Relaxed structures from a DFT study of Ga on B's site at the intrinsic stacking fault on (111) in BN (F-43m)

They can include metastable forms and reference structures, such as a clean host or a free molecule. Learned potentials proposed many of the starting structures, and made any amorphous part.

A guest at one site (B131GaN132), relaxed in r2SCAN:
264
Lattice="7.6573 -4.4209 0 0 8.8419 0 0 0 22.9619" pbc="T T T"
N 3.829 -2.211 1.536
N 6.381 -2.21 1.536
N 0.002 0.001 1.534
N 2.553 0 1.536
N 5.104 0.001 1.534
N 1.277 2.21 1.536
N 3.829 2.21 1.536
N 6.382 2.211 1.536
N 0 4.421 1.536
N 2.553 4.419 1.534
N 5.106 4.421 1.536
N 1.276 6.631 1.536
B 5.105 -2.948 2.056
B 1.277 -0.737 2.055
B 3.829 -0.737 2.055
B 6.378 -0.735 2.053
B 0 1.474 2.055
B 2.553 1.473 2.057
B 5.105 1.474 2.055
B 1.276 3.684 2.055
B 3.829 3.684 2.055
B 6.385 3.686 2.053
B 0 5.894 2.056
B 2.553 5.891 2.053
N 5.105 -2.948 3.618
N 1.278 -0.738 3.615
N 3.828 -0.738 3.615
N 6.375 -0.733 3.61
N 0 1.475 3.615
N 2.553 1.473 3.62
N 5.105 1.475 3.615
N 1.275 3.683 3.615
N 3.83 3.683 3.615
N 6.388 3.688 3.61
N 0 5.894 3.618
N 2.553 5.887 3.61
B 6.384 -3.682 4.136
B 5.101 -1.473 4.136
B 7.646 -1.467 4.125
B 1.276 0.736 4.138
B 3.829 0.737 4.138
B 6.379 0.739 4.136
B 2.553 2.947 4.138
B 5.117 2.954 4.125
B 1.276 5.154 4.136
B 3.83 5.154 4.136
B 0.004 7.369 4.136
B 2.553 7.355 4.125
N 6.385 -3.678 5.7
N 5.098 -1.474 5.7
N 7.633 -1.46 5.671
N 1.274 0.735 5.704
N 3.831 0.735 5.704
N 6.378 0.743 5.7
N 2.553 2.949 5.704
N 5.129 2.961 5.671
N 1.273 5.151 5.7
N 3.832 5.151 5.7
N 2.553 7.34 5.671
N 0.007 7.368 5.7
B 6.369 -2.204 6.218
B 0.003 0.001 6.224
B 2.553 -0.049 6.196
B 5.102 0.001 6.224
B 7.646 0.007 6.218
B 1.235 2.234 6.196
B 3.871 2.234 6.196
B 6.394 2.217 6.218
B 2.553 4.417 6.224
B 5.117 4.428 6.218
B 1.276 6.617 6.218
B 3.829 6.617 6.218
N 2.553 -0.209 7.718
N 1.096 2.314 7.718
N 4.009 2.314 7.718
N 6.345 -2.201 7.792
N 0.008 0.004 7.79
N 5.098 0.004 7.79
N 7.631 0.026 7.792
N 6.417 2.22 7.792
N 2.553 4.412 7.79
N 5.132 4.447 7.792
N 1.267 6.595 7.792
N 3.838 6.595 7.792
B 5.105 -2.948 8.313
B 7.608 -2.926 8.304
B 3.835 -0.79 8.304
B 6.367 -0.729 8.316
Ga 2.553 1.473 8.318
B 5.154 1.495 8.304
B 1.233 3.716 8.304
B 3.872 3.716 8.304
B 6.396 3.692 8.316
B 0 5.894 8.313
B 2.553 5.878 8.316
B 1.27 8.051 8.304
N 5.105 -2.948 9.886
N 1.28 -0.74 9.887
N 3.825 -0.74 9.887
N 6.377 -0.735 9.885
N 0 1.478 9.887
N 5.106 1.478 9.887
N 1.272 3.682 9.887
N 3.833 3.682 9.887
N 6.386 3.686 9.885
N 0 5.894 9.886
N 2.553 5.889 9.885
N 2.553 1.473 10.103
B 6.381 -3.682 10.413
B 5.104 -1.475 10.413
B 7.655 -1.472 10.415
B 6.382 0.739 10.413
B 5.108 2.949 10.415
B 1.275 5.157 10.413
B 3.831 5.157 10.413
B 0.002 7.367 10.413
B 2.553 7.364 10.415
B 1.266 0.731 10.468
B 3.839 0.731 10.468
B 2.553 2.959 10.468
N 2.553 -1.473 11.994
N 5.107 -1.476 11.992
N 1.26 0.727 12.027
N 3.846 0.727 12.027
N 6.384 0.736 11.992
N 0.001 2.947 11.994
N 5.104 2.947 11.994
N 7.656 2.945 11.992
N 2.553 2.966 12.027
N 1.276 5.16 11.992
N 3.83 5.16 11.992
N 6.379 5.157 11.992
B 5.105 -2.948 12.519
B 7.651 -2.949 12.532
B 3.834 -0.742 12.532
B 6.383 -0.738 12.52
B 2.553 1.473 12.543
B 5.112 1.472 12.533
B 1.274 3.691 12.532
B 3.831 3.691 12.532
B 6.38 3.683 12.52
B 0 5.894 12.519
B 2.553 5.896 12.52
B 1.272 8.099 12.532
N 5.105 -2.948 14.095
N 7.654 -2.946 14.102
N 3.829 -0.741 14.102
N 6.38 -0.737 14.095
N 2.553 1.473 14.105
N 5.109 1.475 14.102
N 1.273 3.686 14.102
N 3.832 3.686 14.102
N 6.382 3.684 14.095
N 0 5.894 14.095
N 2.553 5.893 14.095
N 1.276 8.101 14.102
B 6.38 -3.684 14.62
B 5.106 -1.475 14.62
B 7.655 -1.473 14.622
B 1.275 0.735 14.624
B 3.831 0.735 14.624
B 6.383 0.737 14.62
B 2.553 2.949 14.624
B 5.108 2.948 14.622
B 1.276 5.159 14.62
B 3.83 5.159 14.62
B 0 7.367 14.62
B 2.553 7.365 14.622
N 5.106 -1.475 16.18
N 1.276 0.736 16.181
N 3.83 0.736 16.181
N 6.382 0.736 16.18
N 0 2.947 16.181
N 2.553 2.948 16.181
N 5.106 2.947 16.181
N 1.276 5.158 16.18
N 3.829 5.158 16.18
N 6.38 5.157 16.18
N -0.001 7.367 16.18
N 2.553 7.367 16.181
B 3.829 -2.211 16.7
B 6.381 -2.211 16.7
B 2.553 -0.001 16.7
B 5.106 -0.001 16.7
B 1.276 2.21 16.7
B 3.829 2.21 16.7
B 6.382 2.21 16.7
B 0 4.421 16.7
B 2.553 4.422 16.7
B 5.105 4.421 16.7
B 1.276 6.631 16.7
B -0.001 8.841 16.7
N 3.829 -2.211 18.26
N 6.381 -2.211 18.26
N 0 0 18.26
N 2.553 0 18.26
N 5.105 0 18.26
N 1.276 2.21 18.26
N 3.829 2.21 18.26
N 6.381 2.21 18.26
N 0 4.421 18.26
N 2.553 4.421 18.26
N 5.105 4.421 18.26
N 1.276 6.631 18.26
B 5.105 -2.948 18.779
B 1.276 -0.737 18.779
B 3.829 -0.737 18.779
B 6.381 -0.737 18.779
B 0 1.473 18.779
B 2.553 1.473 18.779
B 5.105 1.473 18.779
B 1.276 3.684 18.779
B 3.829 3.684 18.779
B 6.381 3.684 18.779
B 0 5.894 18.779
B 2.553 5.895 18.779
N 5.105 -2.948 20.339
N 1.276 -0.737 20.339
N 3.829 -0.737 20.339
N 6.381 -0.737 20.339
N 0 1.473 20.339
N 2.553 1.473 20.339
N 5.105 1.473 20.339
N 1.276 3.684 20.339
N 3.829 3.684 20.339
N 6.381 3.684 20.339
N 0 5.894 20.339
N 2.553 5.894 20.339
B 6.381 -3.684 20.858
B 2.553 -1.474 20.858
B 5.105 -1.474 20.858
B 1.277 0.737 20.858
B 3.829 0.737 20.858
B 6.381 0.737 20.858
B 0 2.947 20.858
B 2.553 2.947 20.858
B 5.105 2.947 20.858
B 1.276 5.157 20.858
B 3.829 5.157 20.858
B 0 7.368 20.858
N 6.381 -3.684 22.418
N 2.553 -1.474 22.419
N 5.105 -1.474 22.418
N 1.277 0.737 22.418
N 3.829 0.737 22.418
N 6.381 0.737 22.418
N 0 2.947 22.419
N 2.553 2.947 22.418
N 5.105 2.947 22.419
N 1.276 5.157 22.418
N 3.829 5.157 22.418
N 0 7.368 22.418
B 3.829 -2.211 22.938
B 6.381 -2.211 22.938
B 0.001 0 22.937
B 2.553 0 22.938
B 5.104 0 22.937
B 1.277 2.21 22.938
B 3.829 2.21 22.938
B 6.381 2.21 22.938
B 0 4.421 22.938
B 2.553 4.42 22.937
B 5.105 4.421 22.938
B 1.276 6.631 22.938

A guest at one site (B131GaN132), relaxed in r2SCAN:
264
Lattice="7.6573 -4.4209 0 0 8.8419 0 0 0 22.9619" pbc="T T T"
N 6.346 -2.201 1.539
N 2.553 -0.208 1.466
N 0.008 0.004 1.537
N 5.098 0.004 1.537
N 7.631 0.026 1.539
N 6.417 2.22 1.539
N 1.097 2.314 1.466
N 4.008 2.314 1.466
N 2.553 4.412 1.537
N 5.132 4.447 1.539
N 1.267 6.595 1.539
N 3.838 6.595 1.539
B 5.105 -2.948 2.061
B 7.608 -2.927 2.051
B 3.835 -0.79 2.051
B 6.367 -0.729 2.063
Ga 2.553 1.473 2.071
B 5.154 1.494 2.051
B 1.234 3.716 2.051
B 3.872 3.716 2.051
B 6.395 3.692 2.063
B 0 5.894 2.061
B 2.553 5.878 2.063
B 1.27 8.052 2.051
N 5.105 -2.948 3.635
N 3.826 -0.74 3.634
N 6.377 -0.735 3.632
N 0 1.477 3.634
N 5.106 1.477 3.634
N 1.273 3.682 3.634
N 3.833 3.682 3.634
N 6.385 3.686 3.632
N 0 5.894 3.635
N 2.553 5.889 3.632
N 1.28 8.102 3.634
N 2.553 1.473 3.858
B 6.381 -3.684 4.157
B 5.104 -1.475 4.157
B 7.655 -1.473 4.157
B 1.265 0.73 4.213
B 3.84 0.73 4.213
B 6.382 0.737 4.157
B 5.108 2.948 4.157
B 2.553 2.96 4.213
B 1.275 5.157 4.157
B 3.83 5.157 4.157
B 0.001 7.367 4.157
B 2.553 7.365 4.157
N 5.107 -1.475 5.724
N 6.383 0.735 5.724
N 0 2.947 5.724
N 5.106 2.947 5.724
N 7.656 2.946 5.724
N 1.277 5.159 5.724
N 3.829 5.159 5.724
N 6.38 5.156 5.724
N 2.553 7.367 5.724
N 1.258 0.726 5.759
N 3.848 0.726 5.759
N 2.553 2.968 5.759
B 3.83 -2.21 6.244
B 6.381 -2.212 6.244
B 6.382 2.209 6.244
B 0.001 4.421 6.244
B 5.104 4.421 6.244
B 1.275 6.631 6.244
B 2.553 -0.006 6.26
B 5.114 -0.005 6.26
B 1.272 2.213 6.26
B 3.834 2.213 6.26
B 2.553 4.43 6.26
B 7.649 4.416 6.26
N 3.829 -2.21 7.808
N 6.382 -2.212 7.808
N 2.553 -0.003 7.816
N 5.111 -0.004 7.817
N 1.274 2.211 7.816
N 3.831 2.211 7.816
N 6.381 2.209 7.808
N 0.001 4.421 7.808
N 2.553 4.428 7.817
N 5.104 4.421 7.808
N 7.651 4.417 7.817
N 1.276 6.632 7.808
B 5.105 -2.948 8.327
B 7.655 -2.949 8.332
B 3.831 -0.739 8.332
B 6.384 -0.739 8.331
B 2.553 1.473 8.332
B 5.108 1.472 8.332
B 1.276 3.686 8.332
B 3.829 3.686 8.332
B 6.379 3.682 8.331
B 0 5.894 8.327
B 2.553 5.897 8.331
B 1.274 8.103 8.332
N 5.105 -2.948 9.889
N 3.83 -0.738 9.891
N 6.383 -0.738 9.891
N -0.001 1.473 9.891
N 2.553 1.473 9.891
N 5.106 1.473 9.891
N 1.276 3.685 9.891
N 3.829 3.685 9.891
N 6.379 3.683 9.891
N 0 5.894 9.889
N 2.553 5.896 9.891
N 1.276 8.104 9.891
B 2.553 -1.474 10.415
B 5.106 -1.475 10.414
B 1.276 0.736 10.414
B 3.829 0.736 10.414
B 6.382 0.736 10.414
B 0.001 2.947 10.415
B 2.553 2.947 10.414
B 5.105 2.947 10.415
B 1.276 5.158 10.414
B 3.829 5.158 10.414
B 6.381 5.157 10.414
B -0.001 7.367 10.414
N 6.381 -3.685 11.986
N 2.553 -1.474 11.987
N 5.105 -1.474 11.986
N 1.276 0.736 11.986
N 3.829 0.736 11.986
N 6.382 0.736 11.986
N 0.001 2.947 11.987
N 2.553 2.947 11.986
N 5.105 2.947 11.987
N 1.276 5.158 11.986
N 3.829 5.158 11.986
N 0 7.368 11.986
B 5.105 -2.948 12.513
B 1.276 -0.737 12.513
B 3.829 -0.737 12.513
B 6.382 -0.737 12.513
B 0 1.473 12.513
B 2.553 1.473 12.513
B 5.105 1.473 12.513
B 1.277 3.684 12.513
B 3.829 3.684 12.513
B 6.381 3.684 12.513
B 0 5.894 12.513
B 2.553 5.894 12.513
N 5.105 -2.948 14.085
N 1.276 -0.737 14.085
N 3.829 -0.737 14.085
N 6.381 -0.737 14.085
N 0 1.473 14.085
N 2.553 1.473 14.084
N 5.105 1.473 14.085
N 1.276 3.684 14.085
N 3.829 3.684 14.085
N 6.381 3.684 14.085
N 0 5.894 14.085
N 2.553 5.894 14.085
B 6.381 -3.684 14.607
B 2.553 -1.474 14.607
B 5.105 -1.474 14.607
B 1.277 0.737 14.607
B 3.829 0.737 14.607
B 6.381 0.736 14.607
B 0 2.947 14.607
B 2.553 2.947 14.607
B 5.105 2.947 14.607
B 1.276 5.157 14.607
B 3.829 5.157 14.607
B 0 7.368 14.607
N 6.381 -3.684 16.166
N 2.553 -1.474 16.166
N 5.105 -1.474 16.166
N 1.277 0.737 16.165
N 3.829 0.737 16.165
N 6.381 0.737 16.166
N 0 2.947 16.166
N 2.553 2.947 16.165
N 5.105 2.947 16.166
N 1.276 5.157 16.166
N 3.829 5.157 16.166
N 0 7.368 16.166
B 3.829 -2.211 16.685
B 6.381 -2.211 16.685
B 0.001 0 16.684
B 2.553 0 16.685
B 5.104 0 16.684
B 1.277 2.21 16.685
B 3.829 2.21 16.685
B 6.382 2.21 16.685
B 0 4.421 16.685
B 2.553 4.42 16.684
B 5.105 4.421 16.685
B 1.276 6.631 16.685
N 3.829 -2.211 18.246
N 6.381 -2.211 18.246
N 0.002 0 18.243
N 2.553 0 18.246
N 5.104 0 18.243
N 1.277 2.21 18.246
N 3.829 2.21 18.246
N 6.382 2.21 18.246
N 0 4.421 18.246
N 2.553 4.419 18.243
N 5.106 4.421 18.246
N 1.277 6.63 18.246
B 5.105 -2.948 18.765
B 1.277 -0.737 18.764
B 3.829 -0.737 18.764
B 6.378 -0.735 18.762
B 0.001 1.473 18.764
B 2.553 1.473 18.766
B 5.105 1.473 18.764
B 1.276 3.683 18.764
B 3.829 3.683 18.764
B 6.384 3.686 18.762
B 0 5.894 18.765
B 2.553 5.891 18.762
N 5.105 -2.948 20.327
N 1.278 -0.738 20.325
N 3.828 -0.738 20.325
N 6.375 -0.733 20.32
N 0 1.475 20.325
N 2.553 1.473 20.33
N 5.105 1.475 20.325
N 1.275 3.683 20.325
N 3.83 3.683 20.325
N 6.388 3.688 20.32
N 0 5.894 20.327
N 2.553 5.887 20.32
B 6.384 -3.682 20.845
B 5.101 -1.473 20.845
B 7.646 -1.468 20.835
B 1.276 0.736 20.848
B 3.829 0.736 20.848
B 6.379 0.739 20.845
B 2.553 2.947 20.848
B 5.116 2.953 20.835
B 1.276 5.154 20.845
B 3.83 5.154 20.845
B 0.004 7.369 20.845
B 2.553 7.355 20.835
N 6.385 -3.679 22.41
N 5.098 -1.474 22.41
N 7.633 -1.46 22.381
N 1.275 0.735 22.413
N 3.831 0.735 22.413
N 6.378 0.742 22.41
N 2.553 2.949 22.413
N 5.129 2.961 22.381
N 1.273 5.151 22.41
N 3.832 5.151 22.41
N 2.553 7.34 22.381
N 0.007 7.368 22.41
B 6.369 -2.204 22.928
B 0.003 0.001 22.934
B 2.553 -0.048 22.906
B 5.102 0.001 22.934
B 7.646 0.007 22.928
B 1.235 2.234 22.906
B 3.87 2.234 22.906
B 6.394 2.217 22.928
B 2.553 4.417 22.934
B 5.117 4.428 22.928
B 1.276 6.617 22.928
B 3.83 6.617 22.928

A guest at one site (B131GaN132), relaxed in r2SCAN:
264
Lattice="7.6573 -4.4209 0 0 8.8419 0 0 0 22.9619" pbc="T T T"
N 3.825 -2.208 1.548
N 3.833 2.213 1.548
N 0.001 4.416 1.548
N 6.378 -2.212 1.55
N 2.554 0.004 1.55
N 5.105 0 1.55
N 1.281 2.209 1.55
N 6.385 2.208 1.55
N 2.553 4.421 1.551
N 5.105 4.425 1.55
N 1.273 6.629 1.55
N 0.001 0 1.774
B 5.103 -2.946 2.072
B 1.288 -0.743 2.128
B 3.829 -0.736 2.073
B 6.381 -0.737 2.073
B 0.001 1.487 2.129
B 2.556 1.475 2.072
B 5.106 1.473 2.073
B 1.278 3.684 2.073
B 3.829 3.685 2.073
B 6.37 3.678 2.129
B 0.001 5.891 2.072
B 2.552 5.894 2.073
N 5.105 -2.947 3.639
N 3.831 -0.738 3.64
N 6.382 -0.735 3.64
N 2.553 1.474 3.639
N 5.104 1.473 3.64
N 1.277 3.686 3.64
N 3.827 3.683 3.64
N 0.001 5.894 3.639
N 2.555 5.894 3.64
N 1.295 -0.748 3.675
N 0.001 1.495 3.675
N 6.363 3.673 3.675
B 6.377 -3.681 4.176
B 2.561 -1.478 4.176
B 5.106 -1.473 4.16
B 1.282 0.74 4.176
B 3.829 0.735 4.16
B 6.38 0.737 4.16
B 2.552 2.948 4.16
B 5.097 2.942 4.176
B 0.001 2.957 4.176
B 1.278 5.158 4.16
B 3.829 5.156 4.16
B 0.001 7.363 4.176
N 6.38 -3.683 5.731
N 2.559 -1.477 5.733
N 5.106 -1.474 5.724
N 1.279 0.738 5.731
N 3.829 0.736 5.724
N 6.381 0.738 5.724
N 2.552 2.947 5.724
N 5.099 2.944 5.733
N 0.001 2.954 5.733
N 1.277 5.159 5.724
N 3.83 5.157 5.724
N 0.001 7.366 5.732
B 3.832 -2.212 6.247
B 6.381 -2.208 6.248
B 0.001 0 6.248
B 2.555 -0.001 6.248
B 5.105 0 6.243
B 1.277 2.213 6.248
B 3.827 2.209 6.247
B 6.379 2.209 6.248
B 0.001 4.424 6.247
B 2.553 4.421 6.243
B 5.103 4.42 6.248
B 1.279 6.63 6.248
N 3.831 -2.211 7.807
N 6.382 -2.209 7.808
N 0.001 0 7.807
N 2.554 0 7.808
N 5.105 0 7.805
N 1.277 2.211 7.808
N 3.827 2.209 7.807
N 6.381 2.21 7.808
N 0.001 4.423 7.807
N 2.553 4.421 7.805
N 5.105 4.421 7.808
N 1.278 6.631 7.808
B 5.106 -2.947 8.327
B 1.277 -0.737 8.326
B 3.83 -0.737 8.326
B 6.382 -0.736 8.326
B 0.001 1.474 8.326
B 2.553 1.474 8.327
B 5.105 1.473 8.326
B 1.277 3.685 8.326
B 3.828 3.684 8.326
B 6.381 3.684 8.326
B 0.001 5.895 8.327
B 2.554 5.894 8.326
N 5.106 -2.947 9.886
N 1.277 -0.737 9.886
N 3.83 -0.737 9.886
N 6.382 -0.736 9.886
N 0.001 1.474 9.886
N 2.553 1.474 9.886
N 5.105 1.473 9.886
N 1.277 3.685 9.886
N 3.829 3.684 9.886
N 6.382 3.684 9.886
N 0.001 5.895 9.886
N 2.553 5.894 9.886
B 6.382 -3.684 10.41
B 2.553 -1.474 10.409
B 5.106 -1.474 10.41
B 1.277 0.737 10.41
B 3.829 0.737 10.41
B 6.382 0.737 10.41
B 0.001 2.948 10.409
B 2.553 2.947 10.41
B 5.105 2.947 10.409
B 1.277 5.158 10.41
B 3.829 5.158 10.41
B 0.001 7.368 10.41
N 6.382 -3.684 11.982
N 2.553 -1.474 11.981
N 5.105 -1.474 11.982
N 1.277 0.737 11.982
N 3.829 0.737 11.982
N 6.382 0.737 11.982
N 0.001 2.947 11.981
N 2.553 2.947 11.982
N 5.105 2.947 11.981
N 1.277 5.158 11.982
N 3.829 5.158 11.982
N 0.001 7.368 11.982
B 5.105 -2.947 12.509
B 1.277 -0.737 12.508
B 3.829 -0.737 12.508
B 6.382 -0.737 12.508
B 0.001 1.474 12.508
B 2.553 1.474 12.509
B 5.105 1.474 12.508
B 1.277 3.684 12.508
B 3.829 3.684 12.508
B 6.382 3.684 12.508
B 0.001 5.895 12.509
B 2.553 5.895 12.508
N 5.105 -2.947 14.08
N 1.276 -0.737 14.079
N 3.829 -0.737 14.08
N 6.382 -0.737 14.08
N 0.001 1.473 14.079
N 2.553 1.474 14.08
N 5.105 1.474 14.08
N 1.277 3.684 14.08
N 3.829 3.684 14.08
N 6.382 3.684 14.079
N 0.001 5.895 14.08
N 2.553 5.895 14.08
B 6.382 -3.684 14.602
B 2.552 -1.473 14.601
B 5.105 -1.473 14.602
B 1.277 0.737 14.602
B 3.829 0.737 14.602
B 6.381 0.737 14.602
B 0.001 2.947 14.601
B 2.553 2.948 14.602
B 5.106 2.948 14.601
B 1.277 5.158 14.602
B 3.829 5.158 14.602
B 0.001 7.369 14.602
N 6.382 -3.684 16.162
N 2.552 -1.473 16.159
N 5.105 -1.473 16.161
N 1.276 0.737 16.162
N 3.83 0.737 16.161
N 6.382 0.736 16.161
N 0 2.946 16.159
N 2.553 2.948 16.161
N 5.107 2.948 16.159
N 1.277 5.157 16.161
N 3.829 5.158 16.161
N 0 7.369 16.162
B 3.826 -2.209 16.678
B 6.382 -2.211 16.68
B 0 0 16.682
B 2.553 0 16.68
B 5.105 0 16.681
B 1.277 2.21 16.68
B 3.832 2.212 16.678
B 6.382 2.211 16.68
B 0 4.417 16.678
B 2.553 4.421 16.681
B 5.106 4.421 16.68
B 1.276 6.632 16.68
N 3.822 -2.207 18.236
N 6.38 -2.211 18.24
N 0 0 18.245
N 2.553 0.002 18.24
N 5.105 0 18.243
N 1.278 2.21 18.24
N 3.836 2.214 18.236
N 6.383 2.209 18.24
N 0 4.413 18.236
N 2.553 4.421 18.243
N 5.105 4.423 18.24
N 1.276 6.63 18.24
B 5.094 -2.941 18.751
B 1.277 -0.737 18.764
B 3.826 -0.734 18.761
B 6.381 -0.741 18.761
B 0 1.474 18.764
B 2.564 1.48 18.751
B 5.109 1.475 18.761
B 1.278 3.68 18.761
B 3.832 3.687 18.761
B 6.381 3.684 18.764
B 0.001 5.882 18.751
B 2.549 5.896 18.761
N 5.081 -2.933 20.297
N 1.279 -0.738 20.329
N 3.825 -0.731 20.325
N 6.378 -0.743 20.325
N 0 1.476 20.329
N 2.577 1.488 20.297
N 5.112 1.474 20.325
N 1.28 3.678 20.325
N 3.833 3.69 20.325
N 6.38 3.683 20.329
N 0.001 5.867 20.297
N 2.546 5.895 20.325
B 6.34 -3.66 20.822
B 2.55 -1.472 20.85
B 5.094 -1.466 20.844
B 3.842 0.743 20.844
B 6.381 0.723 20.844
B 1.318 0.761 20.822
B 0.001 2.944 20.85
B 5.108 2.949 20.85
B 2.565 2.955 20.844
B 1.277 5.144 20.844
B 3.817 5.164 20.844
B 0.001 7.321 20.822
N 6.202 -3.58 22.344
N 1.456 0.841 22.344
N 0.001 7.161 22.344
N 2.546 -1.469 22.415
N 5.079 -1.447 22.417
N 3.865 0.747 22.417
N 6.372 0.701 22.417
N 0.001 2.939 22.415
N 2.579 2.973 22.417
N 5.113 2.952 22.415
N 1.286 5.122 22.417
N 3.793 5.168 22.417
B 3.815 -2.202 22.941
B 6.339 -2.178 22.929
Ga 0 0 22.948
B 2.602 0.021 22.929
B 5.105 0 22.939
B 1.32 2.242 22.929
B 3.843 2.219 22.941
B 6.375 2.157 22.929
B 0.001 4.405 22.941
B 2.553 4.421 22.939
B 5.056 4.442 22.929
B 1.283 6.578 22.929
